Relaxed structures from a DFT study of these cases:
- bis(ethylcyclopentadienyl)ruthenium adsorbed on a full inhibitor layer of 3-hexyne (bound by hexyne + H* → C6H11*; 2.7 per nm²) on amorphous TiO2 with 4.1 OH per nm²
- the reaction O-[C6H11]* + Ru(EtCp)2 → O-Ru(EtCp)* + [C6H11]EtCp (Ru(EtCp)2 = bis(ethylcyclopentadienyl)ruthenium) at a full inhibitor layer of 3-hexyne (bound by hexyne + H* → C6H11*; 2.7 per nm²) on amorphous TiO2 with 4.1 OH per nm²
- the reaction O-H* + Ru(EtCp)2 → O-Ru(EtCp)* + EtCpH (Ru(EtCp)2 = bis(ethylcyclopentadienyl)ruthenium) at a full inhibitor layer of 3-hexyne (bound by hexyne + H* → C6H11*; 2.7 per nm²) on amorphous TiO2 with 4.1 OH per nm²
- bis(ethylcyclopentadienyl)ruthenium adsorbed on a full inhibitor layer of 3-hexyne (bound by hexyne + H* → C6H11*; 2.7 per nm²), less one molecule per cell, on amorphous TiO2 with 4.1 OH per nm²
- the reaction O-H* + Ru(EtCp)2 → O-Ru(EtCp)* + EtCpH (Ru(EtCp)2 = bis(ethylcyclopentadienyl)ruthenium) at a full inhibitor layer of 3-hexyne (bound by hexyne + H* → C6H11*; 2.7 per nm²), less one molecule per cell, on amorphous TiO2 with 4.1 OH per nm²
- the reaction O-[C6H11]* + Ru(EtCp)2 → O-Ru(EtCp)* + [C6H11]EtCp (Ru(EtCp)2 = bis(ethylcyclopentadienyl)ruthenium) at a full inhibitor layer of 3-hexyne (bound by hexyne + H* → C6H11*; 2.7 per nm²), less one molecule per cell, on amorphous TiO2 with 4.1 OH per nm²

They can include metastable forms and reference structures, such as a clean host or a free molecule. Learned potentials proposed many of the starting structures, and made any amorphous part.

A slab (C24H46O75Ti36), relaxed in r2SCAN+rVV10 with the first 47 atoms held:
181
Lattice="13 0 0 -6.5 11.2583 0 0 0 30" pbc="T T F"
O 7.145 3.862 6
O -3.152 5.491 6.403
O 4.19 3.112 6.476
O 3.922 0.177 6.751
Ti 8.773 4.061 6.781
O -2.293 8.465 6.923
O 9.6 2.466 7.042
Ti 5.65 3.967 7.07
Ti -2.344 6.75 7.475
Ti 3.905 1.723 7.724
O 5.365 5.664 7.66
Ti -2.189 10.043 7.885
O -0.652 6.258 7.987
Ti 9.406 1.253 8.396
O 8.118 4.448 8.43
O 4.618 8.38 8.356
O 4.009 11.092 8.418
O 5.609 2.754 8.466
O 7.615 0.843 8.588
O 2.293 1.978 8.579
O -0.467 9.516 8.633
O -3.709 9.711 8.83
Ti 5.281 6.845 9.042
O 4.681 0.531 9.054
O -3.212 6.684 9.059
O 7.301 7.459 9.077
O 1.489 4.777 9.332
O 6.505 10.214 9.357
Ti 4.756 9.804 9.48
Ti 6.247 1.338 9.596
Ti 8.244 5.801 9.605
Ti 0.101 5.889 9.558
Ti -5.105 9.102 9.731
O 9.809 2.031 9.945
O 3.756 6.204 9.909
Ti 1.299 1.832 10.098
Ti 0.307 9.35 10.187
O 2.165 9.78 10.227
O -0.526 1.768 10.281
O 6.402 5.481 10.282
O 0.693 7.411 10.531
Ti 2.87 4.807 10.566
O -1.097 5.112 10.661
O 4.293 3.589 10.766
O 5.373 8.192 10.752
O -0.17 11.157 10.923
O 1.778 0.325 10.963
O 6.793 2.572 11.077
Ti 10.988 1.418 11.195
O 8.894 5.045 11.16
O 1.803 3.087 11.338
O -1.363 8.979 11.311
O 4.387 10.722 11.266
Ti 5.811 4.25 11.437
O -4.404 8.752 11.43
Ti -2.454 4.952 11.829
Ti 2.669 10.149 11.955
O 10.693 3.052 12.135
O 1.957 5.522 12.108
O 8.786 0.733 12.168
O 4.684 5.604 12.33
Ti 1.527 7.31 12.291
O 3.13 8.147 12.339
Ti -2.855 8.574 12.316
Ti 5.083 7.521 12.377
O 0.939 9.354 12.438
O -2.428 6.769 12.511
Ti -0.733 10.417 12.647
Ti 2.163 0.078 12.728
Ti 7.478 1.873 12.703
O -2.691 10.58 12.743
O 6.808 6.982 12.993
O 11.939 1.186 13.083
Ti 1.877 3.404 13.211
O 6.29 3.884 13.318
O 6.282 0.754 13.467
O 5.489 8.988 13.487
O 2.209 1.651 13.561
O -5.551 10.352 13.658
O -2.17 4.758 13.762
Ti -1.455 2.99 13.851
O 0.515 6.914 13.88
O 0.272 3.643 13.968
H 0.234 5.988 13.972
O -3.756 8.177 14.044
Ti 7.324 8.348 14.032
O 3.509 10.514 14.03
Ti 5.448 10.825 13.975
O 8.376 2.65 14.143
Ti 4.747 4.993 14.149
O -1.104 9.241 14.086
O 3.226 4.044 14.252
Ti -2.891 6.433 14.417
O 4.285 6.737 14.563
H 7.153 0.415 14.959
Ti 7.452 4.217 15.032
O 8.597 5.598 15.024
O 10.741 2.444 15.343
Ti -0.31 8.232 15.322
O 1.462 8.892 15.341
O -1.585 6.821 15.529
O 7.893 0.376 15.596
O 5.872 4.907 15.616
Ti 2.743 10.052 15.638
H 1.539 1.021 15.65
O 6.751 7.983 15.693
O 5.827 11.195 15.665
Ti 9.044 1.93 15.882
Ti 5.018 7.477 16.086
H 2.474 5.929 16.271
O 4.026 8.941 16.348
H -3.342 9.141 16.279
O 7.971 3.24 16.512
H 0.033 2.856 16.584
C 1.208 1.026 16.688
C 0.033 0.099 16.815
O 9.855 0.321 16.912
H 1.747 3.114 16.901
O -0.731 8.875 16.979
C 0.899 2.462 17.119
H 0.971 5.555 17.11
C 1.91 6.11 17.187
H 1.681 7.178 17.229
H 2.039 0.637 17.281
C -3.677 8.973 17.303
H -3.873 7.904 17.419
H -4.622 9.498 17.436
H 10.902 2.467 17.623
O 4.753 6.595 17.65
H 1.338 9.875 17.764
H 9.519 4.87 17.94
H 5.261 10.102 17.875
C 6.142 10.732 17.933
C 9.522 0.956 18.053
H -2.394 10.505 18.119
C 10.056 2.19 18.245
H 0.686 2.514 18.19
C -1.351 8.669 18.158
H 3.035 4.651 18.307
C -2.622 9.447 18.299
C 2.691 5.684 18.433
C 3.895 6.543 18.694
H 2.794 9.566 18.747
C 1.836 10.09 18.715
H 7.528 0.832 18.782
H -1.935 4.705 18.775
H 0.112 7.353 18.818
C 8.489 0.326 18.941
C 9.983 4.598 18.889
C -0.828 7.835 19.072
H 1.224 0.171 19.203
C 9.607 3.17 19.279
H 2.041 5.694 19.308
H -2.993 9.371 19.322
C -6.196 10.843 19.265
H 8.524 3.094 19.414
H 1.186 9.654 19.474
H 9.653 5.312 19.644
H 7.1 9.839 19.597
C 4.185 7.191 19.832
H 5.126 7.738 19.85
H 8.77 0.536 19.978
H 12.119 1.222 20.063
H 10.056 2.917 20.25
C 12.374 0.192 20.32
C -1.375 7.564 20.437
H 4.94 10.885 20.38
H -2.454 7.736 20.467
H -1.233 6.504 20.674
H 2.34 6.938 20.893
C 3.382 7.2 21.096
H 3.016 9.341 21.192
H 12.838 0.183 21.308
H -0.868 9.472 21.343
H 0.387 8.247 21.518
C -0.694 8.408 21.52
H 3.757 6.43 21.782
C 3.437 8.548 21.813
H 4.469 8.822 22.044
H -1.069 8.159 22.515
H 2.879 8.521 22.751

A slab (C38H64O75RuTi36), relaxed in r2SCAN+rVV10 with the first 47 atoms held:
214
Lattice="13 0 0 -6.5 11.2583 0 0 0 32.5" pbc="T T F"
O 7.145 3.862 6
O -3.152 5.491 6.403
O 4.19 3.112 6.476
O 3.922 0.177 6.751
Ti 8.773 4.061 6.781
O -2.293 8.465 6.923
O 9.6 2.466 7.042
Ti 5.65 3.967 7.07
Ti -2.344 6.75 7.476
Ti 3.905 1.723 7.724
O 5.365 5.664 7.66
Ti -2.189 10.043 7.885
O -0.652 6.258 7.987
Ti 9.406 1.253 8.396
O 8.118 4.448 8.43
O 4.618 8.38 8.356
O 4.009 11.092 8.418
O 5.609 2.754 8.466
O 7.615 0.843 8.588
O 2.293 1.978 8.579
O -0.467 9.516 8.633
O -3.709 9.711 8.83
Ti 5.281 6.845 9.042
O 4.681 0.531 9.054
O -3.212 6.684 9.059
O 7.301 7.459 9.077
O 1.489 4.777 9.332
O 6.505 10.214 9.358
Ti 4.756 9.804 9.48
Ti 6.247 1.338 9.596
Ti 8.244 5.801 9.605
Ti 0.101 5.889 9.558
Ti -5.105 9.102 9.731
O 9.809 2.031 9.945
O 3.756 6.204 9.909
Ti 1.299 1.832 10.098
Ti 0.307 9.35 10.187
O 2.165 9.78 10.227
O -0.526 1.768 10.281
O 6.402 5.481 10.282
O 0.693 7.411 10.531
Ti 2.87 4.807 10.566
O -1.097 5.112 10.661
O 4.293 3.589 10.766
O 5.373 8.192 10.752
O -0.17 11.157 10.923
O 1.778 0.325 10.963
O 6.787 2.542 11.122
Ti 10.994 1.433 11.204
O 8.903 5.048 11.159
O 1.798 3.086 11.34
O -1.338 8.985 11.32
O 4.356 10.754 11.258
Ti 5.839 4.212 11.402
O -4.44 8.726 11.418
Ti -2.448 4.904 11.828
Ti 2.643 10.199 11.971
O 1.967 5.528 12.113
O 10.616 3.006 12.191
O 8.7 0.736 12.302
O 4.693 5.58 12.306
Ti 1.561 7.33 12.278
O 3.149 8.165 12.333
Ti -2.872 8.575 12.255
O -2.361 6.774 12.447
Ti 5.082 7.523 12.361
O 0.946 9.344 12.453
Ti 2.172 0.078 12.729
Ti -0.727 10.413 12.662
O -2.693 10.551 12.721
Ti 7.377 1.894 12.856
O 6.815 6.956 12.908
O 12.002 1.165 13.106
Ti 1.865 3.4 13.213
O 6.338 3.884 13.31
O 6.123 0.804 13.444
O 5.556 8.96 13.467
O 2.194 1.64 13.578
O -5.506 10.308 13.661
O -2.192 4.753 13.758
Ti -1.474 2.948 13.923
O 0.285 3.68 13.956
O 0.695 7.012 13.972
O -3.693 8.23 13.972
Ti 7.359 8.251 13.999
O 3.604 10.464 14.021
Ti 5.541 10.805 13.979
Ti 4.785 4.95 14.066
H 0.423 6.088 14.104
O 3.289 3.999 14.232
O -1.047 9.326 14.181
Ti -2.788 6.473 14.305
O 8.072 2.497 14.527
O 4.256 6.688 14.506
O 8.515 5.836 14.673
Ti 7.571 4.392 15.058
O 10.728 2.444 15.351
O -1.479 6.836 15.423
Ti -0.219 8.288 15.358
O 1.445 9.215 15.514
H 5.433 2.17 15.567
O 5.932 5.105 15.602
H 1.894 0.452 15.686
O 6.744 7.841 15.658
Ti 3.058 9.898 15.674
O 5.899 11.039 15.723
H 0.131 2.384 16.139
H 2.295 5.57 16.11
Ti 5.101 7.113 16.059
H -3.033 8.98 16.121
H 1.852 2.772 16.163
Ti 8.839 2.14 16.279
O 4.121 8.655 16.362
O 8.546 3.944 16.509
C 1.416 0.702 16.637
C 5.03 1.969 16.551
O 9.745 0.247 16.742
C 1.071 2.189 16.652
H -2.302 11.254 16.655
H 0.674 5.556 16.816
H 1.621 7.067 16.751
C -6.258 11.046 16.801
C 1.676 5.985 16.907
H -4.555 8.566 16.903
H 5.92 0.04 17
C 4.989 0.588 17.14
H 4.094 3.893 17.072
O -0.707 8.648 17.096
C -3.52 8.842 17.084
O 7.54 1.659 17.299
C 4.334 2.872 17.332
H 2.146 0.488 17.416
H -2.926 6.806 17.445
H 11.068 2.285 17.496
O 4.493 6.325 17.636
H -3.517 9.803 17.591
H 0.969 2.551 17.674
H 5.617 9.617 17.787
C -2.818 7.788 17.92
C 6.48 10.268 17.861
C 10.094 0.515 18.04
H 1.465 9.824 18.031
C -1.353 8.056 18.122
H 7.101 5.423 18.215
C 10.699 1.686 18.329
C 2.257 5.709 18.291
H 2.45 4.632 18.392
C 4.675 0.936 18.589
C 4.073 2.227 18.589
Ru 6.156 2.625 18.623
C 3.531 6.456 18.571
H 8.91 3.589 18.843
H 3.828 9.82 18.769
H -3.297 7.695 18.899
C 7.002 4.673 18.982
C 1.754 10.317 18.963
C 3.221 10.703 19.003
H 1.523 5.963 19.057
H -5.127 9.251 19.099
C -5.719 10.175 19.119
H 1.115 11.191 19.078
H -0.158 3.304 19.245
C -0.674 7.761 19.242
H 0.391 7.956 19.216
H -4.994 10.99 19.181
C 7.963 3.712 19.336
H -2.626 10.339 19.276
H 3.456 2.627 19.383
H 0.165 1.605 19.592
C 11.062 2.159 19.707
H -1.792 5.275 19.72
C 3.767 7.125 19.713
C -2.165 11.234 19.708
C 5.845 4.42 19.783
H 4.935 4.997 19.761
H 4.758 7.56 19.822
H 1.553 9.62 19.775
C -0.448 2.461 19.873
H 10.514 3.076 19.949
H 3.501 11.007 20.01
H -0.461 9.993 20.174
H 3.549 0.449 20.308
C 7.432 2.859 20.363
H 5.735 9.309 20.375
C 6.434 10.146 20.391
H 10.749 1.43 20.457
H -0.227 5.309 20.53
C -1.257 7.218 20.508
H 5.848 11.058 20.51
C -1.249 5.691 20.572
H 1.834 7.532 20.568
H -2.283 7.577 20.64
C -1.052 10.772 20.643
C 6.113 3.325 20.673
H 6.116 0.333 20.91
H 7.953 2.048 20.852
H -0.225 2.726 20.909
C 2.837 7.237 20.889
H 3.396 3.886 21.231
H 7.068 10.033 21.273
H 2.707 6.258 21.369
H -0.689 7.614 21.358
H -1.711 5.319 21.491
H 3.432 9.23 21.508
H 4.866 1.863 21.626
H -1.48 10.355 21.559
C 5.238 2.873 21.807
C 3.34 8.228 21.932
C 4.068 3.809 22.088
H 4.417 4.817 22.319
H 4.327 7.938 22.302
H 5.865 2.801 22.703
H 2.663 8.285 22.786
H 3.484 3.448 22.935

A slab (C31H54O75RuTi36), relaxed in r2SCAN+rVV10 with the first 47 atoms held:
197
Lattice="13 0 0 -6.5 11.2583 0 0 0 32.5" pbc="T T F"
O 7.145 3.862 6
O -3.152 5.491 6.403
O 4.19 3.112 6.476
O 3.922 0.177 6.751
Ti 8.773 4.061 6.781
O -2.293 8.465 6.923
O 9.6 2.466 7.042
Ti 5.65 3.967 7.07
Ti -2.344 6.75 7.476
Ti 3.905 1.723 7.724
O 5.365 5.664 7.66
Ti -2.189 10.043 7.885
O -0.652 6.258 7.987
Ti 9.406 1.253 8.396
O 8.118 4.448 8.43
O 4.618 8.38 8.356
O 4.009 11.092 8.418
O 5.609 2.754 8.466
O 7.615 0.843 8.588
O 2.293 1.978 8.579
O -0.467 9.516 8.633
O -3.709 9.711 8.83
Ti 5.281 6.845 9.042
O 4.681 0.531 9.054
O -3.212 6.684 9.059
O 7.301 7.459 9.077
O 1.489 4.777 9.332
O 6.505 10.214 9.358
Ti 4.756 9.804 9.48
Ti 6.247 1.338 9.596
Ti 8.244 5.801 9.605
Ti 0.101 5.889 9.558
Ti -5.105 9.102 9.731
O 9.809 2.031 9.945
O 3.756 6.204 9.909
Ti 1.299 1.832 10.098
Ti 0.307 9.35 10.187
O 2.165 9.78 10.227
O -0.526 1.768 10.281
O 6.402 5.481 10.282
O 0.693 7.411 10.531
Ti 2.87 4.807 10.566
O -1.097 5.112 10.661
O 4.293 3.589 10.766
O 5.373 8.192 10.752
O -0.17 11.157 10.923
O 1.778 0.325 10.963
O 6.782 2.56 11.068
Ti 10.99 1.417 11.198
O 8.91 5.04 11.156
O 1.795 3.083 11.348
O -1.361 8.965 11.257
O 4.377 10.725 11.277
Ti 5.823 4.241 11.425
O -4.377 8.732 11.41
Ti -2.447 4.926 11.838
Ti 2.645 10.172 11.959
O 1.961 5.523 12.111
O 8.731 0.731 12.179
O 10.68 3.031 12.162
Ti 1.529 7.312 12.296
Ti -2.817 8.569 12.286
O 4.712 5.599 12.364
Ti 5.075 7.524 12.375
O 3.13 8.152 12.371
O 0.933 9.369 12.437
O -2.404 6.752 12.507
Ti -0.729 10.46 12.613
Ti 2.156 0.067 12.72
Ti 7.407 1.868 12.739
O -2.682 10.584 12.678
O 6.815 7.012 12.96
O 11.925 1.167 13.086
Ti 1.855 3.384 13.219
O 6.373 3.876 13.276
O 6.161 0.791 13.432
O 2.16 1.629 13.579
O 5.431 8.957 13.561
O -5.589 10.313 13.568
O -2.208 4.729 13.795
Ti -1.49 2.949 13.903
O 0.553 6.995 13.899
O 0.253 3.61 13.997
H 0.226 6.09 14.025
O -3.742 8.194 14.033
Ti 7.339 8.351 14.015
O -1.134 9.149 13.97
Ti 5.417 10.816 13.992
O 3.463 10.58 14.101
O 8.322 2.548 14.223
O 3.267 3.993 14.216
Ti 4.795 4.93 14.164
Ti -2.87 6.451 14.386
O 4.334 6.646 14.668
H -2.771 10.405 14.929
Ti 7.559 4.197 15.032
O 8.561 5.678 14.96
Ti -0.344 8.374 15.338
O 10.715 2.322 15.364
O -1.542 6.869 15.476
O 1.447 8.829 15.512
O 5.918 4.68 15.633
O 5.94 11.228 15.637
O 6.797 8.002 15.702
Ti 2.702 10.104 15.708
H -4.218 11.082 15.682
O 7.846 0.332 15.817
H 0.91 1.955 15.811
C -3.174 10.825 15.843
Ti 8.982 1.837 15.947
H 3.882 0.482 16.049
Ti 5.049 7.542 16.089
O 4.05 9.001 16.338
O 8.293 3.381 16.535
O -0.656 9.948 16.585
H 3.532 4.54 16.741
H 1.271 5.464 16.711
C 0.088 0.263 16.785
C 0.759 1.608 16.834
H 2.38 6.827 16.777
H -3.727 8.954 16.751
C -3.069 9.806 16.961
O 9.924 0.304 17.053
H -0.95 2.881 17.223
C -1.678 9.294 17.199
H 1.76 1.466 17.255
H 5.505 3.195 17.27
C 2.024 5.956 17.332
Ru 6.493 0.518 17.406
H -1.423 5.417 17.597
H 6.121 9.672 17.587
C 0.025 2.664 17.655
H 0.602 3.59 17.679
C 3.161 4.989 17.669
O 4.893 6.642 17.656
H -3.232 7.163 17.769
C 6.612 10.618 17.775
C -1.363 8.17 17.884
H -3.454 10.226 17.897
C 5.714 2.401 17.971
H 1.908 9.297 18.007
H 3.79 1.243 18.056
H -0.304 7.975 18.064
H 1.538 6.312 18.244
H 2.783 4.166 18.278
C 10.007 0.343 18.41
C 4.81 1.364 18.392
H 10.135 2.422 18.418
C 4.317 5.646 18.365
C -2.351 7.189 18.421
H 7.806 2.848 18.597
C -1.775 5.784 18.562
H 4.373 9.706 18.613
C 6.944 2.213 18.665
H -0.126 2.329 18.68
H -2.535 5.092 18.93
C 10.084 1.528 19.042
C 2.307 9.392 19.021
H 1.57 0.215 19.097
C 3.564 10.26 19.088
C -5.811 10.82 19.136
H -4.764 8.915 19.224
C 5.485 0.512 19.315
H -0.934 5.768 19.26
C 6.82 1.024 19.441
H -2.717 7.535 19.398
H 2.545 8.379 19.354
C 4.813 5.332 19.572
H 1.5 9.783 19.641
H -2.412 10.181 19.63
H -0.039 0.1 19.759
C -5.473 9.496 19.817
H 5.671 5.913 19.903
H 6.627 8.886 19.929
H 7.597 0.595 20.054
H 3.535 3.678 20.05
H 3.85 10.401 20.131
C -1.59 10.675 20.149
H -0.829 9.909 20.327
C 10.061 1.785 20.514
H -1.507 3.42 20.492
C 4.322 4.28 20.511
H 9.188 2.412 20.745
H 5.141 3.583 20.728
H -5.046 9.654 20.81
H -0.807 1.869 20.945
C 11.307 2.498 21.046
H 9.909 0.856 21.069
H 3.617 0.711 21.318
C -2.096 11.231 21.483
H 2.95 5.515 21.654
C 3.81 4.867 21.829
H 5.209 0.465 22.034
H 11.191 2.755 22.101
H -2.5 10.434 22.109
H 4.583 5.468 22.313
H 3.512 4.079 22.525

A slab (C24H46O75Ti36), relaxed in r2SCAN+rVV10 with the first 47 atoms held:
181
Lattice="13 0 0 -6.5 11.2583 0 0 0 30" pbc="T T F"
O 7.145 3.862 6
O -3.152 5.491 6.403
O 4.19 3.112 6.476
O 3.922 0.177 6.751
Ti 8.773 4.061 6.781
O -2.293 8.465 6.923
O 9.6 2.466 7.042
Ti 5.65 3.967 7.07
Ti -2.344 6.75 7.475
Ti 3.905 1.723 7.724
O 5.365 5.664 7.66
Ti -2.189 10.043 7.885
O -0.652 6.258 7.987
Ti 9.406 1.253 8.396
O 8.118 4.448 8.43
O 4.618 8.38 8.356
O 4.009 11.092 8.418
O 5.609 2.754 8.466
O 7.615 0.843 8.588
O 2.293 1.978 8.579
O -0.467 9.516 8.633
O -3.709 9.711 8.83
Ti 5.281 6.845 9.042
O 4.681 0.531 9.054
O -3.212 6.684 9.059
O 7.301 7.459 9.077
O 1.489 4.777 9.332
O 6.505 10.214 9.357
Ti 4.756 9.804 9.48
Ti 6.247 1.338 9.596
Ti 8.244 5.801 9.605
Ti 0.101 5.889 9.558
Ti -5.105 9.102 9.731
O 9.809 2.031 9.945
O 3.756 6.204 9.909
Ti 1.299 1.832 10.098
Ti 0.307 9.35 10.187
O 2.165 9.78 10.227
O -0.526 1.768 10.281
O 6.402 5.481 10.282
O 0.693 7.411 10.531
Ti 2.87 4.807 10.566
O -1.097 5.112 10.661
O 4.293 3.589 10.766
O 5.373 8.192 10.752
O -0.17 11.157 10.923
O 1.778 0.325 10.963
O 6.784 2.577 11.066
Ti 10.989 1.423 11.2
O 8.9 5.05 11.16
O 1.805 3.087 11.333
O -1.377 8.982 11.296
O 4.393 10.722 11.28
Ti 5.806 4.258 11.443
O -4.397 8.738 11.426
Ti -2.453 4.952 11.836
Ti 2.663 10.14 11.963
O 10.682 3.055 12.147
O 1.957 5.513 12.108
O 8.77 0.727 12.156
Ti 1.519 7.303 12.294
Ti -2.856 8.57 12.328
O 4.682 5.593 12.365
Ti 5.082 7.509 12.367
O 3.129 8.131 12.35
O 0.939 9.352 12.433
O -2.424 6.767 12.532
Ti -0.752 10.408 12.625
Ti 2.144 0.079 12.733
Ti 7.453 1.852 12.678
O -2.706 10.581 12.747
O 6.811 6.983 12.979
O 11.909 1.197 13.091
Ti 1.857 3.41 13.201
O 6.319 3.881 13.314
O 6.251 0.75 13.45
O 5.456 8.949 13.509
O 2.164 1.654 13.561
O -5.587 10.337 13.617
O -2.209 4.75 13.781
Ti -1.482 2.989 13.881
O 0.245 3.668 13.945
O 0.5 6.917 13.864
Ti 5.401 10.804 13.936
H 0.225 5.991 13.964
Ti 7.314 8.346 14.027
O -1.107 9.2 14.025
O 3.466 10.49 14.018
O 8.357 2.596 14.143
O -3.765 8.178 14.06
O 3.227 4.017 14.241
Ti 4.747 4.959 14.185
Ti -2.908 6.436 14.43
O 4.295 6.682 14.661
H 7.14 0.363 14.889
Ti 7.468 4.177 15.029
O 8.557 5.589 15.007
Ti -0.345 8.254 15.335
O 10.718 2.436 15.383
O 1.463 8.814 15.434
H 0.711 1.871 15.466
O -1.599 6.823 15.542
O 7.854 0.321 15.555
O 5.878 4.768 15.648
H -1.651 11.235 15.605
O 5.816 11.154 15.616
O 6.759 7.967 15.691
Ti 2.727 10.024 15.652
Ti 9.008 1.875 15.845
Ti 5.031 7.498 16.125
H 4.195 1.403 16.408
O 4.051 8.988 16.367
H -3.19 11.121 16.444
C 4.303 0.318 16.484
C 0.82 1.553 16.5
O 8.07 3.199 16.536
H 1.785 5.448 16.463
C 0.163 0.21 16.629
H 1.895 1.446 16.659
O -0.86 9.099 16.83
O 9.763 0.34 16.926
H 2.529 6.908 17.077
H 0.771 3.579 17.208
H -0.791 2.763 17.305
C 0.281 2.632 17.432
C 2.127 5.938 17.386
H 6.299 9.661 17.595
C 6.854 10.591 17.623
H 6.044 0.344 17.746
O 4.937 6.657 17.727
H 0.136 6.735 17.799
C -1.47 11.184 17.769
C -1.369 9.696 17.922
C 3.188 5.112 18.038
H 1.575 9.632 17.99
H 10.124 2.575 18.069
H 6.391 4.62 18.17
C 4.472 5.466 18.19
C 9.883 0.512 18.285
C 0.926 6.174 18.305
H 4.794 2.697 18.411
H 2.884 4.152 18.442
H 0.471 2.386 18.478
H 4.528 0.348 18.64
H 0.492 5.229 18.64
H 1.822 0.475 18.676
H 4.02 9.798 18.656
C 10.026 1.751 18.777
H -4.475 9.994 18.769
C -5.227 10.793 18.777
C 5.545 4.667 18.863
H -1.562 7.879 18.892
C -1.712 8.951 18.985
C 1.894 9.878 19.009
C 3.288 10.501 19.064
H 1.222 6.736 19.192
C 5.147 3.261 19.276
H 1.143 10.556 19.42
H 1.863 8.946 19.574
H 6.006 2.731 19.69
H 5.899 5.241 19.728
H -1.789 3.969 19.885
H 4.355 3.263 20.028
H 12.771 0.292 20.15
H 3.566 10.692 20.1
C -5.971 10.764 20.114
C 10.034 2.174 20.211
C -2.226 9.431 20.302
H 6.519 9.808 20.252
H -2.435 10.503 20.278
H -0.843 2.59 20.439
H 9.097 2.708 20.422
C 11.201 3.102 20.55
H -3.18 8.935 20.523
H 10.041 1.306 20.873
H -5.284 10.906 20.951
H -0.307 9.659 21.301
C -1.248 9.124 21.442
H -1.017 8.057 21.476
H -1.874 3.466 21.576
H -1.666 9.411 22.409
